Relaxed surfaces of Ac2AsSe (R-3m)

Miller indices refer to the conventional cell with roughly a = 4.5 Å, c = 22.1 Å. A slab's termination, or an adsorbate's site, needn't be the most stable one. Unless it was free, the lattice is the bulk crystal's, which may come from another functional.

A (10-14) slab (8 Ac, 4 As and 4 Se atoms), relaxed in r2SCAN:
16
Lattice="4.5136 0 0 0 9.027 0 0 0 25.4562" pbc="T T F"
Se 2.257 2.265 7.883
As 2.257 6.742 7.91
Ac 0 4.581 8.071
Ac 0 8.947 8.101
Se 0 4.506 11.112
Ac 2.257 6.824 11.135
As 0 9.024 11.129
Ac 2.257 2.193 11.18
Ac 0 0.064 14.276
As 2.257 2.26 14.328
Ac 0 4.459 14.322
Se 2.257 6.778 14.344
Ac 2.257 2.337 17.355
Ac 2.257 6.703 17.385
As 0 4.541 17.547
Se 0 9.019 17.573

A (10-14) slab with Ac2Se2 beyond the crystal's formula (14 Ac, 6 As and 8 Se atoms), relaxed in r2SCAN:
28
Lattice="4.5136 0 0 0 18.0541 0 0 0 28.5663" pbc="T T F"
Se 0 8.704 7.97
Ac 2.257 6.788 8.05
Se 2.257 2.172 10.983
Ac 0 4.436 11.041
As 2.257 6.733 11.059
Ac 0 9.021 11.087
Se 2.257 11.338 11.126
As 2.257 15.745 11.101
Ac 0 17.933 11.233
Ac 0 13.603 11.267
Ac 2.257 2.203 14.242
Se 0 4.532 14.209
Ac 2.257 6.837 14.203
As 0 0 14.283
As 0 9.027 14.283
Ac 2.257 15.851 14.324
Ac 2.257 11.217 14.363
Se 0 13.522 14.357
Ac 0 0.121 17.333
Ac 0 4.451 17.299
Se 2.257 6.716 17.44
As 2.257 2.309 17.465
Ac 0 9.034 17.48
As 2.257 11.322 17.507
Ac 0 13.618 17.525
Se 2.257 15.882 17.583
Ac 2.257 11.266 20.516
Se 0 9.35 20.596

A (10-14) slab with Ac4Se2 beyond the crystal's formula (16 Ac, 6 As and 8 Se atoms), relaxed in r2SCAN:
30
Lattice="4.5136 0 0 0 18.0541 0 0 0 25.4562" pbc="T T F"
Se 2.257 2.256 7.867
Se 2.257 11.291 7.887
As 2.257 15.763 7.917
Ac 0 13.588 8.105
Ac 0 17.993 8.097
Ac 0 4.511 8.183
Ac 0 9.008 8.179
Ac 2.257 6.808 11.014
As 0 -0.001 11.132
Ac 2.257 15.859 11.136
Ac 2.257 2.224 11.159
Se 0 4.488 11.198
As 0 9.035 11.16
Ac 2.257 11.217 11.182
Se 0 13.545 11.177
Ac 0 0.033 14.297
As 2.257 2.257 14.325
Ac 0 4.452 14.32
Se 2.257 6.765 14.279
Ac 0 9.094 14.274
As 2.257 11.276 14.297
Se 2.257 15.823 14.259
Ac 0 13.503 14.442
Ac 2.257 11.303 17.278
Ac 2.257 15.8 17.274
Ac 2.257 2.317 17.359
Ac 2.257 6.723 17.351
As 0 4.548 17.539
Se 0 0 17.59
Se 0 9.02 17.569

A (10-14) slab with Ac12Se6 beyond the crystal's formula (16 Ac, 2 As and 8 Se atoms), relaxed in r2SCAN:
26
Lattice="4.5136 0 0 0 18.0541 0 0 0 25.4562" pbc="T T F"
Se 2.257 2.349 7.779
Se 2.257 11.336 8.1
Ac 0 4.467 8.213
Ac 0 9.101 8.234
Ac 0 13.654 8.277
Ac 0 0.138 8.442
Ac 2.257 15.811 11.012
Ac 2.257 2.249 11.071
Ac 2.257 6.836 11.095
Se 0 4.554 11.239
As 0 9.069 11.232
Ac 2.257 11.278 11.313
Se 0 13.5 11.308
Ac 0 0.006 14.143
Se 2.257 15.838 14.148
As 2.257 2.215 14.225
Se 2.257 6.73 14.218
Ac 0 4.448 14.361
Ac 0 9.035 14.385
Ac 0 13.526 14.444
Ac 2.257 11.146 17.014
Ac 2.257 2.183 17.222
Ac 2.257 6.817 17.243
Ac 2.257 15.684 17.18
Se 0 18.001 17.357
Se 0 8.934 17.677

A (10-14) slab with Se2 beyond the crystal's formula (12 Ac, 6 As and 8 Se atoms), relaxed in r2SCAN:
26
Lattice="4.5136 0 0 0 18.0541 0 0 0 25.4562" pbc="T T F"
Ac 0 4.608 7.881
As 2.257 6.823 7.892
Se 2.257 2.6 7.977
Ac 0 9.103 7.97
Se 2.257 11.117 8.061
Ac 2.257 2.035 10.965
Se 0 4.493 11.041
Ac 2.257 6.885 11.009
As 0 9.069 11.122
Ac 2.257 11.317 11.087
Se 0 13.616 11.257
Ac 2.257 15.833 11.326
As 0 17.925 11.3
Ac 0 4.478 14.13
As 2.257 2.386 14.156
Se 2.257 6.695 14.2
As 2.257 11.242 14.334
Ac 0 8.994 14.369
Ac 0 13.426 14.447
Se 2.257 15.818 14.415
Ac 0 0.222 14.492
Se 0 9.194 17.395
Ac 2.257 11.208 17.486
Se 0 17.71 17.479
As 0 13.488 17.565
Ac 2.257 15.702 17.575
